Relaxed surfaces of Cu3AsTe4 (I-42m)

Miller indices refer to the conventional cell with roughly a = 6.0 Å, c = 11.9 Å. A slab's termination, or an adsorbate's site, needn't be the most stable one. Unless it was free, the lattice is the bulk crystal's, which may come from another functional.

A (102) slab (5 As, 15 Cu and 20 Te atoms), relaxed in r2SCAN:
40
Lattice="5.9864 0 0 0 16.8294 0 0 0 22.8696" pbc="T T F"
Te 4.684 14.748 7.101
Te 4.44 2.181 7.159
As 0.222 4.114 7.189
Te 4.505 6.104 7.195
Te 4.385 10.383 7.173
Cu 5.629 0.092 7.807
Cu 5.581 8.268 7.799
Cu 5.519 12.536 7.809
Cu 3.232 14.687 9.156
Te 1.677 16.752 9.243
Cu 3.086 2.086 9.326
Cu 3.103 6.115 9.314
Te 1.53 8.13 9.33
Te 1.55 12.723 9.26
As 2.985 10.405 9.354
Te 1.524 4.117 9.514
Cu 0.039 12.54 11.289
Te 4.62 6.179 11.361
Cu 0.08 8.312 11.435
Te 4.462 14.539 11.404
As 0.095 16.726 11.435
Te 4.462 2.084 11.466
Te 4.62 10.444 11.508
Cu 0.039 4.084 11.58
Te 1.524 12.507 13.356
As 2.985 6.219 13.515
Te 1.53 8.494 13.539
Cu 3.086 14.538 13.543
Te 1.55 3.901 13.609
Cu 3.103 10.508 13.556
Te 1.677 16.701 13.627
Cu 3.232 1.937 13.713
Cu 5.519 4.087 15.06
Cu 5.581 8.355 15.07
Cu 5.629 16.531 15.063
Te 4.385 6.24 15.697
Te 4.505 10.519 15.675
As 0.222 12.51 15.681
Te 4.44 14.443 15.711
Te 4.684 1.875 15.769

A (112) slab (3 As, 9 Cu and 12 Te atoms), relaxed in r2SCAN with the first 8 atoms held:
24
Lattice="7.2725 0 0 0 8.4661 0 0 0 22.0512" pbc="T T F"
Te 1.078 2.034 10.572
Te 4.892 4.233 10.598
Te 1.078 6.432 10.572
Te 4.796 0 10.732
Cu 2.345 0 11.479
Cu 5.981 2.117 11.479
As 2.345 4.233 11.479
Cu 5.981 6.35 11.479
Te 3.545 2.144 7.091
Te 3.545 6.322 7.091
Te 0.001 0 7.208
Te 7.22 4.233 7.349
Cu 1.158 2.124 8.017
Cu 4.774 4.233 8.016
Cu 1.158 6.342 8.017
As 4.767 0 8.069
Te 2.224 0 14.046
Te 5.919 2.086 14.043
Te 5.919 6.38 14.043
Te 2.342 4.233 14.322
Cu 7.145 4.233 14.408
Cu 3.49 2.064 14.466
Cu 3.49 6.402 14.466
As 7.123 0 15.18

A (112) slab (3 As, 9 Cu and 12 Te atoms), relaxed in r2SCAN with the first 12 atoms held:
24
Lattice="7.2725 0 0 0 8.4661 0 0 0 22.0512" pbc="T T F"
Te 3.545 2.144 5.841
Te 3.545 6.322 5.841
Te 0.001 0 5.958
Te 7.22 4.233 6.099
As 4.767 0 6.819
Cu 1.158 2.124 6.767
Cu 4.774 4.233 6.766
Cu 1.158 6.342 6.767
Te 1.078 2.034 9.322
Te 4.892 4.233 9.348
Te 1.078 6.432 9.322
Te 4.796 0 9.482
Cu 2.326 0 10.186
Cu 5.995 2.124 10.231
Cu 5.995 6.342 10.231
As 2.358 4.233 10.315
Te 2.235 0 12.761
Te 5.927 2.089 12.792
Te 5.927 6.377 12.792
Cu 3.499 2.057 13.236
Te 2.352 4.233 13.179
Cu 7.154 4.233 13.181
Cu 3.499 6.409 13.236
As 7.143 0 13.915

A (112) slab (3 As, 9 Cu and 12 Te atoms), relaxed in r2SCAN with the first 12 atoms held:
24
Lattice="7.2725 0 0 0 8.4661 0 0 0 22.0512" pbc="T T F"
As 7.123 0 5.621
Cu 3.49 2.064 6.335
Cu 3.49 6.402 6.335
Cu 7.145 4.233 6.393
Te 2.342 4.233 6.48
Te 2.224 0 6.755
Te 5.919 2.086 6.759
Te 5.919 6.38 6.759
Cu 2.345 0 9.322
Cu 5.981 2.117 9.322
As 2.345 4.233 9.322
Cu 5.981 6.35 9.322
Te 4.781 0 10.056
Te 1.085 2.043 10.242
Te 1.085 6.424 10.242
Te 4.869 4.233 10.254
As 4.754 0 12.727
Cu 1.151 2.13 12.799
Cu 4.76 4.233 12.832
Cu 1.151 6.336 12.799
Te 7.209 4.233 13.48
Te 7.262 0 13.584
Te 3.535 2.133 13.731
Te 3.535 6.333 13.731

A (112) slab with H added as an adsorbate (3 As, 9 Cu, 1 H and 12 Te atoms), relaxed in r2SCAN with the first 12 atoms held:
25
Lattice="7.2725 0 0 0 8.4661 0 0 0 22.0512" pbc="T T F"
As 7.123 0 5.621
Cu 3.49 2.064 6.335
Cu 3.49 6.402 6.335
Cu 7.145 4.233 6.393
Te 2.342 4.233 6.48
Te 2.224 0 6.755
Te 5.919 2.086 6.759
Te 5.919 6.38 6.759
Cu 2.345 0 9.322
Cu 5.981 2.117 9.322
As 2.345 4.233 9.322
Cu 5.981 6.35 9.322
Te 4.784 0 10.053
Te 4.848 4.233 10.2
Te 1.09 2.05 10.252
Te 1.09 6.416 10.252
As 4.802 8.465 12.732
Cu 1.244 2.079 12.813
Cu 4.709 4.232 12.78
Cu 1.244 6.386 12.813
Te 7.244 4.232 13.431
Te 0.028 -0.001 13.603
Te 3.596 2.121 13.761
Te 3.596 6.343 13.761
H 7.128 4.233 15.096

A (112) slab with H added as an adsorbate (3 As, 9 Cu, 1 H and 12 Te atoms), relaxed in r2SCAN with the first 12 atoms held:
25
Lattice="7.2725 0 0 0 8.4661 0 0 0 22.0512" pbc="T T F"
As 7.123 0 5.621
Cu 3.49 2.064 6.335
Cu 3.49 6.402 6.335
Cu 7.145 4.233 6.393
Te 2.342 4.233 6.48
Te 2.224 0 6.755
Te 5.919 2.086 6.759
Te 5.919 6.38 6.759
Cu 2.345 0 9.322
Cu 5.981 2.117 9.322
As 2.345 4.233 9.322
Cu 5.981 6.35 9.322
Te 4.779 0 10.035
Te 4.855 4.233 10.168
Te 1.095 2.062 10.285
Te 1.095 6.404 10.285
As 4.88 0 12.695
Cu 4.355 4.233 12.658
Cu 1.326 2.173 12.841
Cu 1.326 6.293 12.841
H 6.137 4.233 12.886
Te 0.138 0 13.472
Te 3.669 2.072 13.815
Te 3.669 6.394 13.815
Te 0.247 4.233 13.911
